Relaxed structures: P63/mcm Ti5Si3(0001) on P63/mmc Mg(0001)

3 cells of Ti5Si3(0001) on 16 of Mg(0001), with [10-10] along [11-20]; the film is strained by −2.5% and −2.5% in the plane and +1.2% along its normal. The learned potential PET-MAD placed the film on the substrate, for up to three pairs of terminations. DFT then relaxed up to 6 Å on each side of the interface, with the rest of the substrate held and the rest of the film rigid, and the same atoms of each slab alone.

The interface (80 Mg, 45 Si and 75 Ti atoms), relaxed in r2SCAN+rVV10:
200
Lattice="12.567 0 0 -6.2835 10.8834 0 0 0 38.4" pbc="T T F"
Mg 1.571 0.907 7.059
Mg 4.713 0.907 7.059
Mg 7.855 0.907 7.059
Mg 10.996 0.907 7.059
Mg 0 3.628 7.059
Mg 3.142 3.628 7.059
Mg 6.284 3.628 7.059
Mg 9.425 3.628 7.059
Mg -1.571 6.349 7.059
Mg 1.571 6.349 7.059
Mg 4.713 6.349 7.059
Mg 7.855 6.349 7.059
Mg -3.142 9.07 7.059
Mg 0 9.07 7.059
Mg 3.142 9.07 7.059
Mg 6.284 9.07 7.059
Mg 0.001 1.813 9.675
Mg 3.143 1.813 9.675
Mg 6.285 1.813 9.675
Mg 9.427 1.813 9.675
Mg -1.57 4.534 9.675
Mg 1.572 4.534 9.675
Mg 4.714 4.534 9.675
Mg 7.856 4.534 9.675
Mg -3.14 7.255 9.675
Mg 0.001 7.255 9.675
Mg 3.143 7.255 9.675
Mg 6.285 7.255 9.675
Mg -4.711 9.975 9.675
Mg -1.57 9.975 9.675
Mg 1.572 9.975 9.675
Mg 4.714 9.975 9.675
Mg 1.571 0.907 12.272
Mg 4.713 0.907 12.272
Mg 7.854 0.907 12.272
Mg 10.996 0.907 12.272
Mg 0 3.628 12.272
Mg 3.142 3.628 12.272
Mg 6.283 3.628 12.272
Mg 9.425 3.628 12.272
Mg -1.571 6.349 12.272
Mg 1.571 6.349 12.272
Mg 4.713 6.349 12.272
Mg 7.854 6.349 12.272
Mg -3.142 9.069 12.272
Mg 0 9.069 12.272
Mg 3.142 9.069 12.272
Mg 6.283 9.069 12.272
Mg 6.281 1.75 14.762
Mg 3.146 1.836 14.812
Mg 9.43 1.84 14.828
Mg -0.005 1.899 14.763
Mg 4.708 4.539 14.77
Mg 7.882 4.546 14.79
Mg 6.297 7.258 14.777
Mg 1.571 9.924 14.846
Mg -1.59 4.588 14.941
Mg 1.576 4.58 14.898
Mg -1.579 9.944 14.888
Mg -4.708 9.999 14.881
Mg 4.716 9.99 14.86
Mg -3.125 7.285 14.996
Mg 3.141 7.257 14.956
Mg 0.003 7.222 15.127
Mg 6.299 3.522 17.134
Mg 7.868 0.939 17.279
Mg 4.688 0.998 17.344
Mg 11.093 1.011 17.31
Mg 1.506 1.083 17.273
Mg 4.858 6.189 17.305
Mg 3.208 3.609 17.386
Mg 7.772 6.176 17.355
Mg 6.283 8.961 17.39
Mg 9.379 3.53 17.505
Mg 0.03 3.739 17.455
Mg 3.237 9.236 17.538
Mg -0.009 9.27 17.532
Mg -3.272 9.311 17.659
Mg -1.761 6.41 18.017
Mg 1.879 6.413 17.99
Si 6.409 1.939 19.538
Si 2.687 1.239 19.684
Si 3.9 4.939 19.729
Si 10.112 1.257 19.775
Si 8.895 4.964 19.77
Si 0.108 5.485 19.809
Ti 0.112 1.016 19.932
Ti 1.683 3.551 19.925
Ti 6.4 4.6 19.858
Ti 4.889 7.284 19.939
Si -2.312 8.45 19.949
Ti -1.47 3.565 19.954
Ti 7.952 7.304 19.953
Si 2.578 8.44 19.954
Si 6.424 9.284 19.992
Ti -1.335 10.753 19.997
Ti 1.584 10.751 19.964
Ti 0.129 8.057 20.064
Ti 4.364 2.697 20.91
Ti 8.428 2.721 20.928
Ti 2.179 6.257 21.047
Ti -3.996 9.993 20.98
Ti 4.262 9.978 20.962
Ti -1.941 6.27 21.063
Si 3.899 7.773 22.349
Si -6.161 10.692 22.313
Si 3.954 0.505 22.387
Si 8.866 0.506 22.358
Ti 6.408 0.92 22.364
Ti 1.697 1.764 22.369
Ti 11.119 1.773 22.393
Si 6.396 3.51 22.358
Si 2.604 4.088 22.375
Si 10.194 4.096 22.392
Ti 0.116 4.457 22.403
Ti 4.813 5.435 22.369
Ti 7.981 5.439 22.378
Si -3.662 7.774 22.37
Ti 6.402 8.101 22.431
Ti 1.647 9.054 22.446
Si 0.124 7.056 22.477
Ti -1.406 9.051 22.453
Ti 4.325 2.698 23.651
Ti 8.48 2.69 23.651
Ti -1.991 6.307 23.685
Ti 2.239 6.301 23.679
Ti -4.07 9.956 23.662
Ti 4.314 9.955 23.658
Ti 0.118 0.904 24.963
Si 2.6 1.258 24.961
Si 10.208 1.259 24.964
Si 6.405 1.926 24.964
Ti -1.423 3.586 24.964
Ti 1.669 3.58 24.965
Ti 6.402 4.532 24.963
Si 3.925 4.887 24.964
Si 8.884 4.886 24.961
Si 0.122 5.554 24.964
Ti 4.86 7.214 24.964
Ti 7.953 7.208 24.965
Ti 0.118 8.159 24.963
Si -2.359 8.515 24.964
Si 2.6 8.514 24.961
Si 6.405 9.182 24.964
Ti -1.423 10.842 24.964
Ti 1.669 10.836 24.965
Ti 4.308 2.69 26.252
Ti 8.499 2.691 26.253
Ti -1.975 6.318 26.252
Ti 2.216 6.319 26.253
Ti -4.068 9.947 26.253
Ti 4.308 9.946 26.252
Si 3.928 0.492 27.509
Si 8.879 0.492 27.507
Ti 6.404 0.863 27.548
Ti 1.677 1.793 27.547
Ti 11.131 1.79 27.547
Si 6.405 3.461 27.507
Si -2.355 4.12 27.509
Si 2.596 4.12 27.507
Ti 0.121 4.491 27.548
Ti 4.848 5.418 27.547
Ti 7.961 5.421 27.547
Si 0.121 7.089 27.507
Si -3.688 7.748 27.507
Si 3.928 7.747 27.509
Ti 6.404 8.119 27.548
Ti -1.436 9.046 27.547
Ti 1.677 9.048 27.547
Si -6.162 10.717 27.507
Ti 4.309 2.692 28.861
Ti 8.498 2.689 28.863
Ti -1.974 6.319 28.861
Ti 2.214 6.317 28.863
Ti -4.069 9.945 28.863
Ti 4.309 9.947 28.861
Ti 0.121 0.905 29.954
Ti -1.425 3.583 29.952
Ti 1.665 3.583 29.952
Ti 6.404 4.533 29.954
Ti 4.859 7.211 29.952
Ti 7.948 7.211 29.952
Ti 0.121 8.16 29.954
Ti -1.425 10.839 29.952
Ti 1.665 10.839 29.952
Si 2.613 1.249 30.211
Si 10.193 1.25 30.212
Si 6.403 1.944 30.213
Si 3.91 4.878 30.212
Si 8.897 4.877 30.211
Si 0.119 5.571 30.213
Si -2.374 8.506 30.212
Si 2.613 8.505 30.211
Si 6.403 9.199 30.213
Ti 4.305 2.687 31.426
Ti 8.499 2.689 31.426
Ti -1.979 6.314 31.426
Ti 2.216 6.316 31.426
Ti -4.068 9.944 31.426
Ti 4.305 9.942 31.426

The strained slab of P63/mcm Ti5Si3(0001) alone (45 Si and 75 Ti atoms), relaxed in r2SCAN+rVV10:
120
Lattice="12.567 0 0 -6.2835 10.8834 0 0 0 25.6" pbc="T T F"
Si 2.57 1.289 6.931
Si 10.253 1.289 6.933
Si 6.411 1.89 6.931
Si 3.969 4.917 6.933
Si 8.853 4.917 6.931
Si 0.127 5.518 6.931
Si -2.314 8.545 6.933
Si 2.569 8.545 6.931
Si 6.411 9.146 6.931
Ti 0.128 0.881 7.152
Ti -1.446 3.607 7.153
Ti 1.702 3.607 7.152
Ti 6.412 4.509 7.152
Ti 4.838 7.235 7.153
Ti 7.986 7.235 7.152
Ti 0.128 8.137 7.152
Ti -1.446 10.863 7.153
Ti 1.702 10.863 7.152
Ti 4.316 2.699 8.099
Ti 8.504 2.7 8.099
Ti -1.967 6.327 8.099
Ti 2.221 6.328 8.099
Ti -4.063 9.955 8.099
Ti 4.316 9.954 8.099
Si 3.922 0.508 9.547
Si 8.899 0.507 9.546
Si 6.411 3.454 9.547
Si -2.362 4.136 9.547
Si 2.615 4.135 9.546
Si 0.128 7.082 9.547
Si -3.668 7.763 9.546
Si 3.922 7.764 9.547
Si -6.156 10.71 9.547
Ti 6.41 0.869 9.565
Ti 1.682 1.802 9.564
Ti 11.137 1.8 9.566
Ti 0.127 4.497 9.565
Ti 4.854 5.428 9.566
Ti 7.965 5.429 9.564
Ti 6.41 8.125 9.565
Ti -1.43 9.056 9.566
Ti 1.682 9.057 9.564
Ti 4.316 2.699 10.829
Ti 8.506 2.699 10.829
Ti -1.967 6.327 10.829
Ti 2.222 6.327 10.829
Ti -4.061 9.954 10.829
Ti 4.316 9.954 10.829
Ti 0.125 0.912 12.125
Si 2.607 1.266 12.123
Si 10.215 1.268 12.127
Si 6.412 1.934 12.127
Ti -1.416 3.595 12.126
Ti 1.676 3.589 12.127
Ti 6.409 4.54 12.125
Si 3.932 4.895 12.127
Si 8.891 4.894 12.123
Si 0.128 5.562 12.127
Ti 4.867 7.222 12.126
Ti 7.96 7.216 12.127
Ti 0.125 8.168 12.125
Si -2.352 8.523 12.127
Si 2.607 8.522 12.123
Si 6.412 9.19 12.127
Ti 1.676 10.844 12.127
Ti -1.416 10.85 12.126
Ti 4.315 2.698 13.414
Ti 8.506 2.699 13.415
Ti -1.968 6.326 13.414
Ti 2.223 6.327 13.415
Ti -4.061 9.955 13.415
Ti 4.315 9.954 13.414
Si 3.935 0.5 14.671
Si 8.886 0.5 14.669
Ti 6.411 0.871 14.71
Ti 1.684 1.801 14.709
Ti 11.138 1.798 14.709
Si 6.412 3.469 14.669
Si -2.348 4.128 14.671
Si 2.603 4.128 14.669
Ti 0.128 4.499 14.71
Ti 4.855 5.426 14.709
Ti 7.968 5.429 14.709
Si 0.128 7.097 14.669
Si -3.681 7.756 14.669
Si 3.935 7.755 14.671
Ti 6.411 8.127 14.71
Ti -1.429 9.054 14.709
Ti 1.684 9.056 14.709
Si -6.155 10.725 14.669
Ti 4.316 2.7 16.023
Ti 8.505 2.697 16.025
Ti -1.967 6.327 16.023
Ti 2.221 6.325 16.025
Ti -4.062 9.953 16.025
Ti 4.316 9.955 16.023
Ti 0.128 0.913 17.117
Ti -1.417 3.592 17.115
Ti 1.672 3.591 17.114
Ti 6.411 4.541 17.117
Ti 4.866 7.219 17.115
Ti 7.955 7.219 17.114
Ti 0.128 8.168 17.117
Ti -1.418 10.847 17.115
Ti 1.672 10.847 17.114
Si 2.62 1.257 17.373
Si 10.2 1.258 17.374
Si 6.41 1.952 17.376
Si 3.917 4.886 17.374
Si 8.904 4.885 17.373
Si 0.126 5.58 17.376
Si -2.367 8.514 17.374
Si 2.62 8.513 17.373
Si 6.41 9.207 17.376
Ti 4.312 2.695 18.588
Ti 8.506 2.697 18.588
Ti -1.972 6.322 18.588
Ti 2.223 6.325 18.588
Ti -4.061 9.952 18.588
Ti 4.312 9.95 18.588

The interface (80 Mg, 45 Si and 75 Ti atoms), relaxed in r2SCAN+rVV10:
200
Lattice="12.567 0 0 -6.2835 10.8834 0 0 0 38.4" pbc="T T F"
Mg 1.571 0.907 6.941
Mg 4.713 0.907 6.941
Mg 7.855 0.907 6.941
Mg 10.996 0.907 6.941
Mg 0 3.628 6.941
Mg 3.142 3.628 6.941
Mg 6.284 3.628 6.941
Mg 9.425 3.628 6.941
Mg -1.571 6.349 6.941
Mg 1.571 6.349 6.941
Mg 4.713 6.349 6.941
Mg 7.855 6.349 6.941
Mg -3.142 9.07 6.941
Mg 0 9.07 6.941
Mg 3.142 9.07 6.941
Mg 6.284 9.07 6.941
Mg 0.001 1.813 9.557
Mg 3.143 1.813 9.557
Mg 6.285 1.813 9.557
Mg 9.427 1.813 9.557
Mg -1.57 4.534 9.557
Mg 1.572 4.534 9.557
Mg 4.714 4.534 9.557
Mg 7.856 4.534 9.557
Mg -3.14 7.255 9.557
Mg 0.001 7.255 9.557
Mg 3.143 7.255 9.557
Mg 6.285 7.255 9.557
Mg -4.711 9.975 9.557
Mg -1.57 9.975 9.557
Mg 1.572 9.975 9.557
Mg 4.714 9.975 9.557
Mg 1.571 0.907 12.154
Mg 4.713 0.907 12.154
Mg 7.854 0.907 12.154
Mg 10.996 0.907 12.154
Mg 0 3.628 12.154
Mg 3.142 3.628 12.154
Mg 6.283 3.628 12.154
Mg 9.425 3.628 12.154
Mg -1.571 6.349 12.154
Mg 1.571 6.349 12.154
Mg 4.713 6.349 12.154
Mg 7.854 6.349 12.154
Mg -3.142 9.069 12.154
Mg 0 9.069 12.154
Mg 3.142 9.069 12.154
Mg 6.283 9.069 12.154
Mg 0.157 1.955 14.567
Mg -3.107 7.035 14.573
Mg 2.929 7.328 14.57
Mg 3.216 1.793 14.735
Mg 7.792 4.467 14.741
Mg 6.419 7.292 14.655
Mg 4.672 9.84 14.655
Mg -4.814 10.081 14.657
Mg 1.541 10.056 14.735
Mg 6.276 1.817 14.817
Mg -1.55 4.5 14.797
Mg 1.571 4.575 14.789
Mg -0.043 7.245 14.805
Mg 9.683 1.764 15.211
Mg 4.611 4.784 15.199
Mg -1.743 9.777 15.202
Mg 12.103 0.478 16.86
Mg 4.525 7.513 16.857
Mg -4.057 8.335 16.858
Mg 5.001 0.768 17.441
Mg 7.825 1.223 17.448
Mg 2.97 3.145 17.392
Mg -0.062 3.534 17.385
Mg 6.023 3.451 17.431
Mg 9.091 4.02 17.396
Mg 1.681 6.324 17.38
Mg -1.612 6.439 17.39
Mg 0.52 9.15 17.396
Mg 2.243 0.315 17.541
Mg 7.016 6.067 17.543
Mg 3.325 9.95 17.537
Mg 6.283 9.064 18.439
Ti 10.443 1.816 18.652
Ti 4.204 5.414 18.653
Ti -2.066 9.087 18.651
Si 8.353 2.575 19.826
Si 4.594 3.217 19.821
Si -0.366 10.521 19.822
Si -4.185 9.824 19.943
Si 4.584 10.496 19.947
Ti 0.513 0.947 19.976
Si -0.43 3.262 20.02
Si 2.103 6.146 20.012
Si -1.66 6.9 20.019
Si 5.898 6.875 19.954
Ti -4.136 7.237 19.981
Ti 3.634 8.123 19.978
Ti 3.613 0.914 20.136
Ti 2.095 3.579 20.133
Ti 6.843 4.575 20.135
Ti 9.921 4.555 20.131
Ti 0.564 8.171 20.137
Ti 2.119 10.824 20.133
Ti 6.287 1.808 21.101
Ti 10.421 1.804 21.239
Ti 0.007 5.438 21.165
Ti 4.225 5.388 21.239
Ti -2.062 9.119 21.238
Ti 6.291 9.066 21.184
Ti 2.098 0.03 22.548
Si 12.183 0.372 22.511
Ti 8.396 3.62 22.549
Si -1.694 4.006 22.545
Ti 6.843 6.328 22.548
Si -0.383 7.623 22.55
Si 4.589 7.63 22.506
Si -4.185 8.307 22.512
Ti 0.521 9.96 22.55
Ti 3.644 9.952 22.548
Si 4.58 0.409 22.568
Si 8.356 1.028 22.566
Ti 0.553 2.698 22.559
Ti 3.666 2.728 22.552
Si 5.931 3.989 22.567
Si 2.092 4.678 22.55
Ti -2.635 6.333 22.559
Ti 2.102 7.279 22.558
Ti 6.289 1.808 23.833
Ti 10.476 1.802 23.819
Ti 0.004 5.436 23.838
Ti 4.199 5.44 23.819
Ti -2.094 9.069 23.819
Ti 6.287 9.064 23.823
Ti 0.55 0.918 25.12
Ti 3.644 0.913 25.122
Si 8.382 2.574 25.118
Si -0.38 3.241 25.122
Si 4.579 3.24 25.122
Ti 2.103 3.594 25.121
Ti 6.834 4.546 25.12
Ti 9.928 4.541 25.122
Si 2.098 6.201 25.118
Si -1.704 6.868 25.122
Si 5.903 6.869 25.122
Ti 8.386 7.222 25.121
Ti 0.55 8.173 25.12
Ti 3.644 8.168 25.122
Si -4.185 9.829 25.118
Si -0.38 10.496 25.122
Si 4.579 10.496 25.122
Ti 2.103 10.85 25.121
Ti 6.289 1.809 26.405
Ti 10.476 1.81 26.407
Ti 0.005 5.437 26.405
Ti 4.192 5.438 26.407
Ti -2.091 9.066 26.407
Ti 6.289 9.065 26.405
Ti 2.105 0.011 27.697
Si 4.584 0.394 27.673
Si 12.197 0.365 27.674
Si 8.365 1.044 27.677
Ti 0.536 2.704 27.699
Ti 3.656 2.716 27.699
Ti 8.389 3.638 27.697
Si -1.699 4.022 27.673
Si 5.914 3.993 27.674
Si 2.081 4.672 27.677
Ti -2.627 6.344 27.699
Ti 6.82 6.332 27.699
Ti 2.105 7.266 27.697
Si -0.37 7.62 27.674
Si 4.584 7.65 27.673
Si -4.202 8.3 27.677
Ti 0.536 9.96 27.699
Ti 3.656 9.972 27.699
Ti 10.479 1.812 28.979
Ti 4.196 5.44 28.979
Ti -2.088 9.068 28.979
Ti 6.284 1.808 29.111
Ti 0 5.435 29.111
Ti 6.284 9.063 29.111
Ti 0.565 0.943 30.086
Ti 3.619 0.915 30.086
Ti 2.116 3.574 30.086
Ti 9.903 4.543 30.086
Ti 6.849 4.571 30.086
Ti 8.399 7.202 30.086
Ti 0.565 8.199 30.086
Ti 3.619 8.171 30.086
Ti 2.116 10.83 30.086
Si 8.388 2.553 30.339
Si -0.401 3.245 30.349
Si 4.596 3.26 30.347
Si 2.104 6.181 30.339
Si -1.688 6.888 30.347
Si 5.882 6.873 30.349
Si -4.179 9.808 30.339
Si -0.401 10.501 30.349
Si 4.596 10.515 30.347
Ti 10.472 1.813 31.518
Ti 4.189 5.441 31.518
Ti -2.095 9.069 31.518

The strained slab of P63/mcm Ti5Si3(0001) alone (45 Si and 75 Ti atoms), relaxed in r2SCAN+rVV10:
120
Lattice="12.567 0 0 -6.2835 10.8834 0 0 0 25.92" pbc="T T F"
Ti 10.476 1.804 6.535
Ti 4.192 5.432 6.535
Ti -2.091 9.06 6.535
Si 8.375 2.579 7.688
Si -0.362 3.235 7.677
Si 4.573 3.222 7.682
Si 2.091 6.207 7.688
Si -1.711 6.85 7.682
Si 5.921 6.863 7.677
Si -4.192 9.834 7.688
Si -0.362 10.49 7.677
Si 4.573 10.477 7.682
Ti 0.525 0.911 7.994
Ti 3.66 0.884 7.998
Ti 2.115 3.617 7.995
Ti 6.809 4.539 7.994
Ti 9.944 4.512 7.998
Ti -4.168 7.245 7.995
Ti 3.66 8.139 7.998
Ti 0.525 8.167 7.994
Ti 2.115 10.873 7.995
Ti 6.285 1.8 8.936
Ti 0.002 5.428 8.936
Ti 6.285 9.056 8.936
Ti 10.482 1.805 9.072
Ti 4.199 5.433 9.072
Ti -2.085 9.061 9.072
Si 4.588 0.389 10.403
Si 12.198 0.357 10.399
Si 8.365 1.038 10.397
Ti 0.532 2.699 10.369
Ti 3.661 2.714 10.372
Ti 8.392 3.624 10.372
Si -1.696 4.017 10.403
Si 5.915 3.985 10.399
Si 2.082 4.665 10.397
Ti -2.622 6.342 10.372
Ti 6.816 6.327 10.369
Ti 2.109 7.252 10.372
Si -0.369 7.612 10.399
Si 4.587 7.644 10.403
Si -4.202 8.293 10.397
Ti 0.532 9.954 10.369
Ti 3.661 9.97 10.372
Ti -4.175 10.88 10.372
Ti 6.29 1.804 11.672
Ti 10.478 1.803 11.659
Ti 0.006 5.432 11.672
Ti 4.194 5.431 11.659
Ti -2.089 9.059 11.659
Ti 6.29 9.059 11.672
Ti 0.551 0.913 12.962
Ti 3.645 0.908 12.964
Si 8.383 2.568 12.96
Si -0.379 3.236 12.963
Si 4.58 3.235 12.963
Ti 2.104 3.589 12.963
Ti 6.835 4.541 12.962
Ti 9.928 4.536 12.964
Si 2.099 6.196 12.96
Si -1.704 6.863 12.963
Si 5.904 6.864 12.963
Ti 8.387 7.217 12.963
Ti 0.551 8.168 12.962
Ti 3.645 8.164 12.964
Si -4.184 9.824 12.96
Si -0.379 10.491 12.963
Si 4.58 10.491 12.963
Ti 2.104 10.845 12.963
Ti 6.29 1.804 14.247
Ti 10.476 1.805 14.249
Ti 0.006 5.432 14.247
Ti 4.193 5.433 14.249
Ti -2.091 9.061 14.249
Ti 6.29 9.059 14.247
Ti 2.106 0.006 15.538
Si 4.585 0.389 15.514
Si 12.198 0.36 15.516
Si 8.366 1.039 15.518
Ti 0.537 2.699 15.541
Ti 3.657 2.711 15.54
Ti 8.39 3.633 15.538
Si -1.699 4.017 15.514
Si 5.915 3.988 15.516
Si 2.082 4.667 15.518
Ti -2.627 6.339 15.54
Ti 6.82 6.327 15.541
Ti 2.106 7.261 15.538
Si -0.369 7.615 15.516
Si 4.585 7.645 15.514
Si -4.201 8.295 15.518
Ti 0.537 9.955 15.541
Ti 3.657 9.967 15.54
Ti 10.48 1.807 16.82
Ti 4.196 5.435 16.82
Ti -2.087 9.063 16.82
Ti 6.285 1.802 16.953
Ti 0.001 5.43 16.953
Ti 6.285 9.058 16.953
Ti 0.566 0.938 17.928
Ti 3.62 0.91 17.928
Ti 2.117 3.569 17.928
Ti 9.904 4.538 17.928
Ti 6.849 4.566 17.928
Ti 8.4 7.197 17.928
Ti 0.566 8.194 17.928
Ti 3.62 8.165 17.928
Ti 2.117 10.825 17.928
Si 8.389 2.548 18.18
Si -0.4 3.24 18.191
Si 4.597 3.255 18.188
Si 2.105 6.176 18.18
Si -1.687 6.883 18.188
Si 5.883 6.868 18.191
Si -4.178 9.803 18.18
Si -0.4 10.496 18.191
Si 4.597 10.51 18.188
Ti 10.473 1.808 19.36
Ti 4.189 5.436 19.36
Ti -2.094 9.064 19.36

The interface (80 Mg, 45 Si and 75 Ti atoms), relaxed in r2SCAN+rVV10:
200
Lattice="12.567 0 0 -6.2835 10.8834 0 0 0 38.4" pbc="T T F"
Mg 1.571 0.907 7.178
Mg 4.713 0.907 7.178
Mg 7.855 0.907 7.178
Mg 10.996 0.907 7.178
Mg 0 3.628 7.178
Mg 3.142 3.628 7.178
Mg 6.284 3.628 7.178
Mg 9.425 3.628 7.178
Mg -1.571 6.349 7.178
Mg 1.571 6.349 7.178
Mg 4.713 6.349 7.178
Mg 7.855 6.349 7.178
Mg -3.142 9.07 7.178
Mg 0 9.07 7.178
Mg 3.142 9.07 7.178
Mg 6.284 9.07 7.178
Mg 0.001 1.813 9.794
Mg 3.143 1.813 9.794
Mg 6.285 1.813 9.794
Mg 9.427 1.813 9.794
Mg -1.57 4.534 9.794
Mg 1.572 4.534 9.794
Mg 4.714 4.534 9.794
Mg 7.856 4.534 9.794
Mg -3.14 7.255 9.794
Mg 0.001 7.255 9.794
Mg 3.143 7.255 9.794
Mg 6.285 7.255 9.794
Mg -4.711 9.975 9.794
Mg -1.57 9.975 9.794
Mg 1.572 9.975 9.794
Mg 4.714 9.975 9.794
Mg 1.571 0.907 12.391
Mg 4.713 0.907 12.391
Mg 7.854 0.907 12.391
Mg 10.996 0.907 12.391
Mg 0 3.628 12.391
Mg 3.142 3.628 12.391
Mg 6.283 3.628 12.391
Mg 9.425 3.628 12.391
Mg -1.571 6.349 12.391
Mg 1.571 6.349 12.391
Mg 4.713 6.349 12.391
Mg 7.854 6.349 12.391
Mg -3.142 9.069 12.391
Mg 0 9.069 12.391
Mg 3.142 9.069 12.391
Mg 6.283 9.069 12.391
Mg 1.464 4.575 14.598
Mg 4.733 4.387 14.748
Mg -1.782 4.63 14.822
Mg 3.193 1.574 14.942
Mg 6.295 1.72 14.986
Mg 9.404 1.9 15.039
Mg 3.138 7.077 15.049
Mg 6.233 7.308 14.964
Mg 4.806 10.11 15.018
Mg 0.094 1.86 15.084
Mg 0.07 7.239 15.239
Mg 1.73 9.927 15.192
Mg -4.674 9.908 15.409
Mg 7.7 4.573 15.502
Mg -2.91 7.318 15.897
Mg -1.123 9.964 16.44
Mg 2.807 3.845 16.871
Mg 0.011 4.218 17.031
Mg 5.016 5.585 17.38
Mg 3.97 8.629 17.435
Mg 7.728 1.116 17.691
Mg 10.9 1.667 17.72
Mg 4.63 1.853 17.721
Mg 7.395 7.319 17.773
Mg 9.682 4.718 17.882
Mg 1.383 1.75 18.432
Mg -0.552 6.727 18.408
Mg 1.193 9.022 18.419
Mg -3.422 9.971 18.415
Mg 2.36 6.31 18.596
Mg 6.186 10.056 18.575
Mg 6.939 3.896 18.847
Ti 3.344 10.685 19.616
Ti -0.788 10.776 19.619
Ti 3.346 3.744 19.653
Ti -0.696 3.8 19.672
Ti -2.97 7.25 19.675
Ti 5.26 7.267 19.715
Si 9.996 2.219 20.502
Si 5.099 2.223 20.719
Si 7.468 6.416 20.754
Si 1.276 2.899 21.013
Si -1.301 5.837 21.047
Si -2.542 9.437 20.975
Si 1.26 10.157 21.024
Ti -0.298 0.913 21.126
Ti 2.82 0.907 21.12
Ti 7.553 1.865 21.111
Ti 9.041 4.494 21.113
Si 3.69 5.824 21.074
Ti -0.293 8.151 21.113
Ti 2.793 8.17 21.073
Ti -5.034 9.047 21.123
Si 5.051 9.448 21.061
Ti 1.2 5.49 21.206
Ti 5.929 4.527 21.332
Ti 5.404 0.074 22.231
Ti 9.664 0.145 22.22
Ti -0.935 3.54 22.229
Ti 3.391 3.579 22.28
Ti 5.487 7.231 22.29
Ti -3.051 7.252 22.26
Si 7.52 0.77 23.546
Si -2.58 5.061 23.548
Si -1.26 8.699 23.542
Si 3.717 8.716 23.523
Si 3.702 1.42 23.636
Ti 1.239 1.805 23.579
Ti 5.958 2.741 23.637
Ti 9.049 2.745 23.639
Si 1.223 4.385 23.576
Ti 7.5 5.427 23.639
Ti -0.341 6.358 23.615
Ti 2.776 6.37 23.617
Ti 1.228 9.065 23.591
Ti -3.5 9.991 23.571
Ti 5.963 9.997 23.601
Si 11.342 1.432 23.65
Si 5.015 5.072 23.675
Si 7.509 8.044 23.652
Ti 5.428 0 24.869
Ti 9.599 0.005 24.868
Ti -0.876 3.643 24.873
Ti 3.308 3.623 24.893
Ti -2.953 7.256 24.874
Ti 5.404 7.282 24.892
Ti -0.319 0.903 26.173
Ti 2.774 0.897 26.174
Ti 7.506 1.848 26.172
Si 5.029 2.204 26.174
Si 9.988 2.202 26.17
Si 1.226 2.87 26.174
Ti 5.965 4.53 26.173
Ti 9.057 4.525 26.174
Ti 1.223 5.476 26.172
Si -1.254 5.831 26.174
Si 3.705 5.83 26.17
Si 7.509 6.498 26.174
Ti -0.319 8.158 26.173
Ti 2.774 8.152 26.174
Ti -5.061 9.104 26.172
Si -2.579 9.458 26.17
Si 5.029 9.459 26.174
Si 1.226 10.126 26.174
Ti 5.412 0.007 27.463
Ti 9.604 0.008 27.464
Ti -0.871 3.634 27.463
Ti 3.321 3.635 27.464
Ti -2.963 7.263 27.464
Ti 5.412 7.262 27.463
Ti 1.224 1.803 28.724
Ti 5.955 2.737 28.72
Ti 9.061 2.74 28.719
Ti 7.508 5.431 28.724
Ti -0.329 6.365 28.72
Ti 2.778 6.367 28.719
Ti 1.224 9.059 28.724
Ti -3.506 9.995 28.719
Ti 5.955 9.993 28.72
Si 7.508 0.77 28.752
Si 3.705 1.441 28.755
Si 11.308 1.441 28.759
Si 1.225 4.398 28.752
Si -2.578 5.069 28.755
Si 5.024 5.068 28.759
Si 7.508 8.025 28.752
Si -1.259 8.696 28.759
Si 3.705 8.696 28.755
Ti 5.416 0.011 30.161
Ti 9.601 0.004 30.163
Ti -0.868 3.639 30.161
Ti 3.317 3.632 30.163
Ti -2.966 7.26 30.163
Ti 5.416 7.266 30.161
Ti -0.299 0.889 31.177
Ti 2.746 0.89 31.175
Ti 7.506 1.883 31.17
Ti 5.984 4.517 31.177
Ti 9.029 4.518 31.175
Ti 1.223 5.511 31.17
Ti -0.3 8.145 31.177
Ti 2.746 8.145 31.175
Ti -5.061 9.139 31.17
Si 5.044 2.213 31.285
Si 9.972 2.214 31.276
Si 1.223 2.857 31.287
Si -1.239 5.841 31.285
Si 3.688 5.842 31.276
Si 7.507 6.484 31.287
Si -2.595 9.47 31.276
Si 5.044 9.469 31.285
Si 1.223 10.112 31.287
